Relaxed structures from a DFT study of these cases:
- N on O's site with added H near the interface of amorphous Al2O3 on amorphous InGaZn4O7
- N on O's site near the interface of amorphous Al2O3 on amorphous InGaZn4O7

They can include metastable forms and reference structures, such as a clean host or a free molecule. Learned potentials proposed many of the starting structures, and made any amorphous part.

A periodic cell (Al52Ga11In11NO154Zn44, charge +4, net moment 1 μB), relaxed in r2SCAN:
273
Lattice="11 0 0 0 11 0 0 0 25.5228" pbc="T T T"
Al 3.632 1.342 0.014
Zn 0.563 1.333 0.132
O 5.596 3.972 0.14
Zn 3.604 4.37 0.052
Zn 2.362 6.859 0.187
Al 10.653 4.605 0.326
O 8.536 7.649 0.286
Zn 10.544 7.903 0.434
Zn 5.077 8.638 0.363
Ga 6.663 0.491 0.501
In 7.36 5.724 0.489
O 6.998 9.71 0.592
O 3.193 8.784 0.743
Zn 8.632 2.355 1.34
O 2.998 5.596 1.423
O 6.01 7.167 1.417
O 3.994 1.9 1.667
O 10.434 1.612 1.787
O 7.771 4.08 1.994
O 6.913 1.408 2.098
O 10.78 4.543 2.148
O 0.804 7.607 2.117
In 7.713 8.464 2.146
In 5.724 3.197 2.259
Zn 4.45 6.519 2.38
Zn 1.361 5.746 2.543
Zn 2.342 8.865 2.545
Zn 10.704 10.928 2.687
O 9.537 9.425 2.915
Ga 3.087 0.959 2.987
O 1.692 10.693 2.959
Zn 0.361 2.772 3.13
O 4.858 4.845 3.305
O 8.507 6.862 3.297
In 9.012 4.764 3.565
Zn 10.515 7.78 3.568
O 3.795 7.936 3.576
O 6.977 9.663 3.692
O 4.428 0.004 3.796
Zn 6.372 0.633 3.82
O 2.182 2.415 3.789
O 5.515 2.474 4.426
O 2.007 5.463 4.417
Zn 5.22 9.037 4.4
In 3.458 3.829 4.637
Ga 8.714 10.08 4.591
O 10.353 0.193 4.748
O 10.239 3.344 4.695
Zn 5.714 5.74 4.804
O 1.012 8.472 4.835
Zn 2.654 7.306 5.047
Zn 1.178 10.437 4.96
O 7.555 4.963 5.115
O 10.094 6.315 5.156
Ga 8.143 6.966 5.218
O 7.755 0.506 5.413
O 6.32 7.412 5.443
Zn 4.397 0.668 5.652
In 0.44 4.825 5.713
O 8.957 8.633 5.754
Zn 9.493 1.619 5.871
O 2.518 0.254 6.133
O 4.713 4.593 6.116
In 6.562 3.306 6.152
O 5.056 9.835 6.204
In 10.852 8.027 6.537
O 1.827 3.555 6.653
O 3.396 7.708 6.782
Zn 6.676 10.797 6.884
Zn 1.554 1.632 6.951
O 5.51 1.552 7.118
O 8.333 2.616 7.228
Zn 5.467 8.131 7.158
Zn 3.012 9.627 7.276
O 0.772 6.205 7.398
O 10.769 1.337 7.546
O 8.257 6.474 7.488
O 1.014 9.229 7.731
Zn 4.645 5.101 7.952
N 9.133 7.124 8.089
Zn 2.434 6.953 8.234
O 6.345 4.148 8.361
O 6.681 9.582 8.394
Zn 9.85 2.72 8.519
Ga 1.9 3.868 8.49
Zn 4.215 1.265 8.551
O 5.432 6.801 8.598
Zn 0.186 10.716 8.581
Zn 6.965 2.341 8.724
O 2.529 2.183 8.934
O 3.844 10.385 8.918
Zn 10.655 5.95 8.953
O 3.065 5.106 9.144
O 0.179 4.045 9.289
Zn 6.919 5.649 9.33
In 8.118 8.744 9.581
O 9.587 10.213 9.656
O 5.727 1.401 9.942
O 2.674 7.654 10.011
Zn 5.636 10.313 10.03
O 8.617 2.216 10.07
O 1.152 0.015 10.282
Zn 4.807 7.388 10.27
O 10.685 6.942 10.532
O 7.627 6.959 10.482
In 2.826 9.729 10.674
Ga 8.671 0.465 10.751
In 2.115 1.746 10.999
Zn 3.485 5.048 11.219
Ga 1.335 7.256 11.22
O 7.347 10.244 11.151
O 6.555 3.913 11.344
O 4.769 8.997 11.293
Ga 5.376 2.431 11.405
Ga 8.315 3.475 11.444
Zn 0.342 4.457 11.394
Zn 10.81 9.989 11.423
O 3.712 3.179 11.605
O 9.48 4.83 11.741
O 3.475 0.396 11.82
Zn 9.062 6.903 11.792
O 4.9 6.189 11.9
O 1.767 5.68 12.121
O 1.269 8.869 12.06
O 9.797 0.463 12.173
O 0.699 2.72 12.164
O 9.437 8.665 12.611
Zn 6.408 5.359 12.768
O 8.401 2.483 12.998
Zn 4.764 7.911 12.97
Zn 7.789 9.648 13.007
O 5.638 1.551 13.102
Ga 10.21 1.98 13.194
Al 4.1 0.518 13.43
O 7.99 6.221 13.605
Zn 0.037 8.567 13.697
Zn 9.651 5.293 13.838
O 3.031 7.525 13.855
Zn 4.308 3.269 13.993
Al 2.063 6.045 14.033
O 6.376 8.397 14.037
Ga 7.025 2.292 14.199
Zn 1.609 2.636 14.162
O 0.249 6.637 14.242
O 3.239 1.665 14.347
O 6.174 4.02 14.298
O 2.75 4.401 14.281
O 4.224 9.972 14.329
O 0.248 1.211 14.43
O 10.461 3.692 14.369
O 7.212 10.72 14.56
O 1.244 9.599 14.835
Al 7.505 7.336 14.933
Al 2.865 8.903 14.945
Al 5.794 9.818 15.242
Al 0.345 10.943 15.574
O 7.801 1.885 15.812
O 4.432 5.778 15.944
O 8.925 7.744 15.884
O 9.683 10.337 15.9
Al 8.133 0.169 15.997
Al 5.907 4.677 16.041
O 1.921 6.002 15.982
Al 10.736 3.712 16.096
O 6.54 6.413 16.118
Al 0.279 6.673 16.079
O 1.464 3.205 16.246
O 4.582 3.288 16.166
Al 2.917 4.35 16.165
O 5.345 0.197 16.524
O 10.192 5.385 16.58
O 3.165 8.394 16.595
O 6.377 8.927 16.663
O 7.462 4.219 16.911
O 0.306 8.172 17.036
Al 9.674 8.903 16.971
O 0.825 0.499 17.09
Al 4.821 1.796 17.115
O 9.822 2.874 17.265
Al 3.477 6.528 17.382
Al 1.576 1.944 17.548
Al 7.952 2.549 17.547
Al 8.682 5.317 17.585
O 7.734 0.026 17.73
Al 6.383 7.499 17.799
Al 1.888 8.663 17.848
O 3.26 1.518 17.908
O 3.088 4.738 17.889
Al 6.08 10.276 17.976
O 6.16 2.405 18.173
O 4.993 6.569 18.408
O 7.787 6.588 18.42
O 2.362 7.175 18.6
O 9.461 9.434 18.649
O 2.225 10.044 18.839
O 1.086 2.938 18.909
O 5.952 8.834 19.047
O 8.758 1.913 19.116
Al 10.197 3.049 19.142
O 9.189 4.577 19.137
Al 8.936 0.145 19.254
O 5.098 0.171 19.306
Al 3.33 0.357 19.262
Al 2.507 4.192 19.461
Al 5.728 3.108 19.723
O 6.442 4.717 20.025
O 3.921 3.099 20.06
O 1.115 5.27 20.051
Al 5.161 5.943 20.057
O 0.698 8.408 20.114
Al 9.968 8.529 20.061
Al 8.143 5.621 20.152
O 10.664 0.246 20.253
Al 1.985 6.951 20.316
O 9.205 7.053 20.42
Al 1.175 10.142 20.42
Al 5.005 8.658 20.545
O 3.543 5.574 20.603
O 7.747 10.786 20.558
O 2.432 0.441 20.792
Al 6.107 0.355 20.882
O 3.272 8.341 20.94
O 10.539 2.998 20.961
O 5.877 2.08 21.142
O 5.837 7.174 21.151
Al 0.58 4.335 21.421
O 5.267 9.987 21.644
Al 10.745 1.395 21.693
O 9.52 9.186 21.663
Al 4.192 2.627 21.821
O 2.198 3.743 22.049
O 8.399 5.529 21.998
O 1.804 6.627 22.115
Al 9.002 7.29 22.177
Al 8.383 10.456 22.243
O 0.94 10.067 22.352
O 9.234 1.087 22.535
Al 3.273 5.347 22.489
Al 2.344 0.317 22.589
Al 2.936 8.089 22.712
O 3.949 1.15 22.782
O 4.686 4.083 22.761
O 6.818 0.319 22.968
O 1.058 1.608 22.979
O 10.805 4.789 22.965
Al 5.939 7.249 23.037
O 7.622 7.912 23.026
O 4.178 6.857 23.125
O 7.553 3.365 23.349
Al 8.974 4.55 23.304
O 10.403 7.478 23.271
Al 10.598 9.301 23.372
Al 5.059 10.56 23.381
Al 7.889 1.648 23.524
O 3.247 9.845 23.482
Al 0.785 6.356 23.631
Al 1.649 3.279 23.787
Al 6.027 4.19 23.895
O 8.939 9.909 23.925
O 2.297 5.115 24.092
O 6.477 5.864 24.085
O 5.751 8.864 24.091
O 1.894 7.881 24.181
Al 7.7 8.834 24.589
O 3.045 2.749 24.752
Al 2.108 9.561 25
O 5.063 0.401 25.086
O 0.414 3.191 25.133
O 9.047 4.736 25.09
O 0.282 9.547 25.092
O 8.012 1.476 25.25
O 0.352 6.153 25.421
O 2.19 0.312 25.517

A periodic cell (Al52Ga11In11NO154Zn44, charge +2, net moment 1 μB), relaxed in r2SCAN:
273
Lattice="11 0 0 0 11 0 0 0 25.5228" pbc="T T T"
O 2.175 0.314 -0.002
Al 3.62 1.342 0.034
Zn 3.569 4.398 0.035
O 5.574 3.97 0.15
Zn 0.552 1.329 0.174
Al 10.643 4.589 0.335
Zn 2.26 6.935 0.336
O 8.521 7.634 0.289
Zn 10.516 7.903 0.441
Zn 5.058 8.622 0.381
Ga 6.657 0.483 0.51
In 7.346 5.704 0.509
O 6.994 9.703 0.602
O 3.181 8.811 0.785
Zn 8.626 2.353 1.368
O 2.985 5.589 1.439
O 5.995 7.15 1.421
O 3.98 1.893 1.684
O 10.426 1.606 1.812
O 7.76 4.074 2.019
O 6.896 1.421 2.099
O 0.822 7.59 2.097
O 10.776 4.531 2.151
In 7.711 8.441 2.16
In 5.689 3.193 2.269
Zn 4.444 6.495 2.402
Zn 1.351 5.717 2.587
Zn 2.335 8.881 2.622
Zn 10.757 10.925 2.745
O 9.544 9.438 2.869
Ga 3.081 0.95 3.03
O 1.699 10.691 3.019
Zn 0.365 2.763 3.152
O 4.865 4.832 3.337
O 8.497 6.857 3.317
In 9.021 4.779 3.591
Zn 10.495 7.784 3.568
O 3.807 7.919 3.591
O 6.976 9.658 3.674
O 4.459 10.974 3.746
Zn 6.382 0.605 3.796
O 2.192 2.442 3.777
O 2.023 5.457 4.427
Zn 5.22 9.043 4.405
O 5.448 2.442 4.482
Ga 8.716 10.09 4.557
O 10.253 3.338 4.706
In 3.456 3.824 4.7
O 10.357 0.193 4.758
Zn 5.719 5.75 4.836
O 1.008 8.426 4.788
O 7.548 4.941 5.127
O 10.114 6.261 5.109
Zn 2.647 7.297 5.063
Zn 1.131 10.39 5.185
Ga 8.176 6.942 5.318
O 7.755 0.525 5.372
O 6.34 7.417 5.464
Zn 4.485 0.762 5.6
In 0.46 4.825 5.738
O 8.996 8.637 5.651
Zn 9.521 1.635 5.869
O 2.629 0.381 6.067
In 6.581 3.306 6.171
O 4.725 4.609 6.153
O 5.082 9.888 6.186
In 10.867 8.021 6.55
O 1.897 3.59 6.642
O 3.408 7.786 6.76
Zn 6.708 10.827 6.882
Zn 1.614 1.663 6.953
O 5.569 1.574 7.17
O 8.353 2.597 7.221
Zn 5.486 8.178 7.159
Zn 3.087 9.714 7.221
O 0.991 9.592 7.314
O 0.891 6.213 7.382
O 8.399 6.57 7.431
O 10.818 1.453 7.526
Zn 4.704 5.051 8.027
N 9.304 7.4 8.022
Zn 2.632 6.907 8.239
O 6.438 4.171 8.311
O 6.733 9.593 8.37
Zn 9.848 2.79 8.509
Ga 1.916 3.899 8.491
Zn 4.23 1.278 8.571
O 5.412 6.823 8.56
Zn 0.228 10.815 8.558
Zn 6.966 2.35 8.747
O 2.534 2.201 8.923
Zn 7.155 5.838 8.869
Zn 10.707 6.077 8.896
O 3.887 10.391 8.906
O 0.184 4.122 9.246
O 3.109 5.102 9.168
In 8.281 8.751 9.445
O 9.643 10.309 9.62
O 2.434 7.739 9.917
O 5.727 1.405 9.968
Zn 5.681 10.289 10.005
O 8.614 2.238 10.058
O 1.216 10.996 10.247
O 7.505 7.021 10.396
Zn 5.421 7.324 10.409
O 10.573 6.964 10.53
Ga 8.67 0.481 10.735
In 2.886 9.667 10.654
In 2.134 1.729 11.008
O 7.37 10.241 11.11
Ga 1.236 7.285 11.212
Zn 0.313 4.46 11.333
Zn 3.478 5.081 11.253
O 4.816 8.93 11.271
Ga 5.339 2.413 11.444
Ga 8.27 3.473 11.44
O 6.511 3.873 11.403
Zn 10.848 10.051 11.41
O 3.677 3.177 11.561
O 9.442 4.825 11.694
O 3.502 0.356 11.816
Zn 8.944 6.927 11.76
O 4.914 6.175 11.952
O 0.67 2.724 12.106
O 1.719 5.697 12.073
O 1.245 8.89 12.079
O 9.8 0.491 12.15
O 9.392 8.691 12.565
Zn 6.396 5.319 12.816
O 8.384 2.49 13.01
Zn 4.72 7.887 13.001
Zn 7.747 9.642 12.979
O 5.615 1.553 13.151
Ga 10.206 2.002 13.18
Al 4.089 0.492 13.444
O 8.004 6.231 13.559
Zn 10.974 8.596 13.671
Zn 9.656 5.27 13.753
O 2.978 7.499 13.85
Al 1.974 6.031 14.029
Zn 4.286 3.241 14.107
O 0.159 6.653 14.138
O 6.38 8.348 14.057
Ga 7.008 2.342 14.222
Zn 1.589 2.664 14.166
O 2.701 4.388 14.227
O 3.191 1.627 14.335
O 6.159 4.049 14.339
O 4.213 9.929 14.328
O 0.263 1.196 14.378
O 10.455 3.682 14.359
O 7.202 10.676 14.568
O 1.21 9.578 14.848
Al 7.579 7.313 14.949
Al 2.83 8.868 14.946
Al 5.794 9.759 15.239
Al 0.355 10.967 15.559
O 7.761 1.867 15.823
O 9.098 7.789 15.788
O 1.715 5.975 15.914
O 9.687 10.396 15.934
Al 8.104 0.158 15.999
O 4.29 5.687 15.988
Al 0.085 6.726 15.992
Al 10.717 3.753 16.097
Al 2.898 4.445 16.141
Al 5.854 4.776 16.07
O 1.448 3.232 16.241
O 4.578 3.238 16.168
O 6.775 6.377 16.174
O 5.321 0.145 16.535
O 10.048 5.391 16.527
O 3.167 8.366 16.589
O 6.423 8.899 16.666
O 7.353 4.151 16.992
Al 9.717 8.948 16.972
O 0.856 0.519 17.067
Al 4.814 1.767 17.114
O 0.31 8.165 17.064
O 9.812 2.857 17.244
Al 3.515 6.489 17.421
Al 1.586 1.976 17.526
Al 8.542 5.328 17.543
Al 7.922 2.525 17.561
O 7.718 -0.001 17.742
Al 6.415 7.441 17.768
Al 1.896 8.624 17.834
O 3.256 1.508 17.924
O 3.011 4.734 17.909
Al 6.066 10.233 17.973
O 6.137 2.314 18.219
O 5.036 6.503 18.408
O 7.783 6.59 18.528
O 2.415 7.18 18.632
O 9.457 9.416 18.665
O 2.194 10.019 18.831
O 1.067 2.925 18.916
O 5.925 8.791 19.035
O 8.76 1.89 19.114
Al 10.179 3.051 19.112
O 9.163 4.562 19.095
Al 3.303 0.325 19.247
O 5.065 0.108 19.32
Al 8.921 0.126 19.257
Al 2.475 4.174 19.466
Al 5.711 3.088 19.73
O 3.905 3.097 20.075
O 6.441 4.68 20.058
O 1.111 5.271 20.075
Al 8.168 5.611 20.146
Al 5.178 5.92 20.074
O 0.703 8.39 20.14
Al 9.977 8.498 20.069
O 10.656 0.228 20.265
Al 1.996 6.944 20.334
Al 1.167 10.122 20.422
O 9.291 6.996 20.462
Al 5 8.645 20.549
O 3.551 5.576 20.626
O 7.731 10.777 20.568
O 2.428 0.411 20.793
Al 6.081 0.331 20.862
O 10.513 2.998 20.953
O 3.274 8.34 20.971
O 5.852 2.049 21.15
O 5.837 7.166 21.166
Al 0.559 4.327 21.427
Al 10.728 1.396 21.682
O 9.505 9.168 21.665
O 5.279 9.966 21.664
Al 4.176 2.611 21.825
O 2.182 3.728 22.048
O 8.375 5.517 22.012
O 1.806 6.627 22.138
Al 9.01 7.27 22.195
Al 8.371 10.443 22.251
O 0.936 10.047 22.365
O 9.224 1.077 22.54
Al 3.265 5.334 22.495
Al 2.33 0.299 22.591
Al 2.94 8.071 22.743
O 3.932 1.135 22.788
O 4.672 4.061 22.776
O 6.817 0.3 23.005
O 1.046 1.598 22.965
O 10.788 4.78 22.973
Al 5.938 7.232 23.045
O 7.622 7.898 23.038
O 4.181 6.834 23.142
Al 8.958 4.54 23.315
O 10.41 7.47 23.292
O 7.54 3.346 23.364
Al 10.595 9.29 23.381
Al 5.056 10.552 23.393
Al 7.887 1.631 23.543
O 3.244 9.833 23.501
Al 0.801 6.344 23.658
Al 1.637 3.262 23.787
Al 6.013 4.175 23.907
O 8.935 9.895 23.933
O 2.273 5.089 24.088
O 6.479 5.846 24.094
O 5.745 8.847 24.109
O 1.91 7.859 24.223
Al 7.689 8.825 24.599
O 3.033 2.744 24.763
Al 2.105 9.559 25.019
O 5.053 0.401 25.097
O 0.399 3.174 25.134
O 9.034 4.717 25.102
O 0.279 9.535 25.097
O 8.017 1.467 25.271
O 0.329 6.14 25.431

A periodic cell (Al52Ga11In11NO154Zn44, charge +3), relaxed in r2SCAN:
273
Lattice="11 0 0 0 11 0 0 0 25.5228" pbc="T T T"
O 2.183 0.302 0.03
Al 3.621 1.336 0.035
Zn 3.59 4.383 0.022
O 5.588 3.966 0.148
Zn 0.546 1.306 0.156
Al 10.647 4.582 0.324
Zn 2.308 6.898 0.281
O 8.532 7.644 0.28
Zn 10.532 7.891 0.394
Zn 5.069 8.619 0.368
Ga 6.658 0.49 0.495
In 7.355 5.709 0.495
O 7.003 9.712 0.596
O 3.196 8.795 0.773
Zn 8.638 2.332 1.363
O 3.01 5.58 1.432
O 6.017 7.155 1.424
O 3.991 1.889 1.687
O 10.434 1.578 1.823
O 7.767 4.057 2.013
O 6.908 1.404 2.101
O 10.787 4.519 2.147
O 0.844 7.582 2.082
In 7.732 8.463 2.134
In 5.701 3.181 2.261
Zn 4.467 6.486 2.389
Zn 1.373 5.709 2.557
Zn 2.355 8.868 2.592
Zn 10.752 10.913 2.775
O 9.554 9.405 2.945
Ga 3.09 0.932 3.018
O 1.707 10.67 3.039
Zn 0.386 2.755 3.13
O 4.876 4.823 3.342
O 8.524 6.835 3.253
Zn 10.552 7.76 3.538
In 9.032 4.735 3.567
O 3.821 7.906 3.587
O 6.999 9.613 3.71
O 4.479 10.968 3.74
Zn 6.41 0.586 3.796
O 2.2 2.421 3.778
O 2.015 5.446 4.421
Zn 5.207 9.05 4.396
O 5.481 2.432 4.482
Ga 8.723 10.05 4.622
O 10.26 3.324 4.696
In 3.457 3.815 4.688
O 10.36 0.146 4.801
Zn 5.712 5.74 4.846
O 1.021 8.405 4.793
O 7.58 4.969 5.131
O 10.092 6.283 5.135
Ga 8.159 6.955 5.141
Zn 2.668 7.279 5.051
Zn 1.162 10.371 5.164
O 7.761 0.498 5.396
O 6.363 7.391 5.49
Zn 4.489 0.76 5.591
In 0.449 4.81 5.724
O 8.941 8.584 5.789
Zn 9.522 1.613 5.879
O 2.636 0.36 6.066
O 4.733 4.589 6.149
In 6.593 3.305 6.166
O 5.077 9.876 6.183
In 10.903 7.992 6.546
O 1.891 3.573 6.631
O 3.417 7.761 6.76
Zn 1.604 1.637 6.937
Zn 6.691 10.831 6.898
O 5.573 1.574 7.164
O 8.357 2.599 7.219
Zn 5.494 8.188 7.173
Zn 3.087 9.699 7.227
O 0.992 9.56 7.341
O 0.849 6.199 7.38
O 10.815 1.423 7.52
O 8.766 6.335 7.914
Zn 4.721 5.075 8.005
N 9.219 7.495 8.043
Zn 2.61 6.902 8.229
O 6.444 4.174 8.325
O 6.66 9.624 8.401
Zn 9.856 2.743 8.521
Ga 1.974 3.845 8.479
Zn 4.244 1.257 8.559
O 5.466 6.819 8.568
Zn 0.202 10.786 8.565
Zn 6.97 2.348 8.741
O 2.551 2.152 8.904
O 3.855 10.384 8.917
Zn 10.832 5.892 8.963
O 3.114 5.104 9.135
Zn 7.097 5.749 9.118
O 0.251 4.014 9.284
In 8.169 8.832 9.547
O 9.59 10.346 9.626
O 2.433 7.716 9.918
O 5.727 1.43 9.971
O 8.615 2.27 10.07
Zn 5.62 10.335 10.054
O 1.181 10.998 10.255
O 10.494 7.082 10.357
Zn 5.327 7.356 10.398
O 7.469 7.069 10.472
In 2.844 9.662 10.662
Ga 8.643 0.523 10.764
In 2.139 1.721 10.996
O 7.336 10.278 11.137
Ga 1.154 7.302 11.152
Zn 3.441 5.108 11.251
O 4.78 8.949 11.284
Ga 5.34 2.47 11.429
Ga 8.281 3.523 11.443
O 6.522 3.935 11.367
Zn 0.336 4.396 11.404
Zn 10.81 10.075 11.421
O 3.662 3.201 11.512
O 9.473 4.877 11.654
O 3.503 0.354 11.8
Zn 8.949 6.935 11.774
O 4.883 6.192 11.944
O 1.658 5.726 12.031
O 0.671 2.672 12.128
O 1.202 8.883 12.051
O 9.752 0.49 12.194
O 9.387 8.7 12.545
Zn 6.371 5.355 12.822
O 8.379 2.541 13.005
Zn 4.708 7.9 13.017
Zn 7.748 9.65 12.999
O 5.618 1.585 13.121
Ga 10.184 2.002 13.21
Al 4.101 0.504 13.426
O 7.997 6.24 13.559
Zn 10.966 8.61 13.675
Zn 9.64 5.287 13.785
O 2.956 7.516 13.839
Al 1.953 6.052 14.029
Zn 4.277 3.262 14.117
O 0.142 6.67 14.127
O 6.376 8.357 14.053
Ga 6.998 2.366 14.218
Zn 1.589 2.655 14.17
O 2.683 4.406 14.197
O 3.199 1.639 14.31
O 10.453 3.696 14.345
O 6.147 4.071 14.327
O 4.21 9.941 14.319
O 0.245 1.209 14.407
O 7.189 10.693 14.562
O 1.204 9.595 14.836
Al 2.822 8.883 14.943
Al 7.569 7.324 14.956
Al 5.786 9.772 15.243
Al 0.343 10.968 15.573
O 7.761 1.88 15.809
O 9.101 7.789 15.779
O 1.69 5.976 15.9
O 9.674 10.395 15.927
Al 8.096 0.169 15.995
O 4.274 5.696 15.975
Al 0.064 6.739 15.988
Al 10.714 3.757 16.091
Al 2.878 4.464 16.132
Al 5.844 4.786 16.072
O 1.447 3.234 16.229
O 4.578 3.246 16.16
O 6.757 6.387 16.169
O 5.318 0.15 16.532
O 10.035 5.393 16.509
O 3.162 8.373 16.581
O 6.441 8.91 16.66
O 7.348 4.158 16.982
Al 9.706 8.952 16.973
O 0.848 0.52 17.078
Al 4.813 1.776 17.112
O 0.304 8.176 17.058
O 9.809 2.862 17.236
Al 3.522 6.495 17.422
Al 1.583 1.979 17.523
Al 8.541 5.327 17.543
Al 7.919 2.53 17.558
O 7.717 0.02 17.737
Al 6.416 7.45 17.767
Al 1.892 8.628 17.833
O 3.253 1.514 17.916
O 3.005 4.742 17.898
Al 6.069 10.244 17.973
O 6.136 2.324 18.214
O 5.041 6.501 18.402
O 7.787 6.597 18.519
O 2.418 7.184 18.627
O 9.447 9.423 18.662
O 2.2 10.022 18.826
O 1.066 2.934 18.908
O 5.917 8.796 19.026
O 8.76 1.9 19.113
Al 10.18 3.056 19.109
O 9.166 4.568 19.09
Al 3.305 0.332 19.241
O 5.067 0.117 19.314
Al 8.923 0.136 19.254
Al 2.476 4.178 19.456
Al 5.714 3.094 19.728
O 3.906 3.104 20.069
O 6.446 4.686 20.056
O 1.115 5.273 20.072
Al 8.17 5.616 20.142
Al 5.181 5.924 20.071
O 0.703 8.393 20.127
Al 9.976 8.504 20.063
O 10.657 0.23 20.26
Al 1.996 6.947 20.329
Al 1.17 10.125 20.412
O 9.29 7.002 20.458
Al 4.997 8.652 20.544
O 3.554 5.581 20.623
O 7.731 10.781 20.563
O 2.427 0.421 20.785
Al 6.082 0.337 20.856
O 10.518 3.001 20.951
O 3.271 8.345 20.966
O 5.851 2.054 21.148
O 5.836 7.173 21.161
Al 0.566 4.327 21.423
Al 10.731 1.398 21.676
O 9.511 9.172 21.663
O 5.278 9.973 21.658
Al 4.174 2.615 21.82
O 8.382 5.52 22.01
O 2.186 3.727 22.051
O 1.807 6.627 22.134
Al 9.013 7.272 22.191
Al 8.373 10.447 22.243
O 0.945 10.043 22.355
O 9.228 1.08 22.534
Al 3.27 5.338 22.491
Al 2.334 0.299 22.58
Al 2.938 8.077 22.735
O 3.933 1.138 22.785
O 4.674 4.063 22.776
O 6.82 0.303 23.004
O 1.048 1.591 22.968
O 10.796 4.778 22.974
Al 5.939 7.237 23.037
O 7.625 7.899 23.031
O 4.181 6.842 23.142
Al 8.965 4.539 23.307
O 10.409 7.472 23.298
O 7.547 3.35 23.359
Al 10.598 9.297 23.366
Al 5.057 10.559 23.385
Al 7.891 1.635 23.534
O 3.245 9.837 23.501
Al 0.799 6.341 23.647
Al 1.637 3.256 23.785
Al 6.021 4.177 23.898
O 8.94 9.902 23.927
O 2.283 5.091 24.091
O 6.476 5.851 24.091
O 5.753 8.853 24.104
O 1.905 7.863 24.216
Al 7.693 8.832 24.584
O 3.029 2.735 24.766
Al 2.111 9.557 25.016
O 5.054 0.401 25.094
O 0.396 3.159 25.134
O 9.038 4.722 25.098
O 0.283 9.546 25.089
O 8.021 1.471 25.264
O 0.343 6.13 25.428
